Monoclinic RbCsI2S6 from first principles

RbCsI2S6 was modelled from RbKI2O6 (Pm; itself a constructed crystal) by replacing K by Cs, then replacing O by S.

Method
The geometry is from HSE06 (our DFT code, 420 eV cutoff) under symmetry constraints. Single-point runs followed with LAK (VASP). Values from r2SCAN (our DFT code) follow a separate relaxation.

Computing times, on virtual CPUs of a shared AMD EPYC server
Method | k-points | One run
HSE06 (our DFT code) | 5×3×3 | 96 s on 2 CPUs
HSE06 (VASP) | 3×2×2 | not given
r2SCAN (our DFT code) | 5×3×3 | 77 s on 1 CPU
LAK (VASP) | 5×3×3 | not given
TASK (VASP) | 5×3×3 | not given
PBE0 (VASP) | 3×2×2 | not given
One run is the wall time to compute the 10-atom cell from scratch, at fixed geometry with those k-points, plus any analysis of its bands, orbitals and charges, which differs between methods. Semilocal runs correct the energies, forces and stresses of HSE06 (VASP) for a coarse k-mesh, and a single run's time leaves them out.

Spin-orbit coupling is left out of the properties listed below, though the crystal holds I. The formation energy's elemental references include the I2 molecule and the S8 molecule.

Properties
Property | HSE06 | r2SCAN | LAK
Band gap (eV) | 2.06 | 1.12 | 1.60
Formation energy (eV/atom) | −0.012 | −0.128 | n/a
Volume per atom (Å³) | 35.39 | 33.27 | n/a
Harmonic-mean electron mass (m_e) | n/a | 0.510 | 0.551

In HSE06 the gap is direct. PBEsol in our DFT code disagrees on the band gap, giving 0.22 eV. PBE0 typically makes a semiconductor's gap 0.5 eV too wide. The hybrid PBE0 in the program VASP disagrees on the band gap, giving 2.76 eV. The machine-learned potential MACE-MPA-0 has no result, as it relaxes the crystal to another structure.

Stability
At 0 K, PBEsol in our DFT code finds no imaginary vibration at the zone centre.

Structure
The crystal is monoclinic (Pm). Its primitive cell in extended XYZ format, in Å:
10
Lattice="5.606 0 -0.0467 0 7.3671 0 -0.089 0 8.5699" pbc="T T T"
S 5.426 0 3.698
S 0.032 3.684 8.052
S 2.422 1.831 1.622
S 2.422 5.536 1.622
S 3.21 1.833 5.954
S 3.21 5.534 5.954
Cs 0.34 3.684 4.286
Rb 5.166 0 0.108
I 3.302 0 4.58
I 2.272 3.684 0.272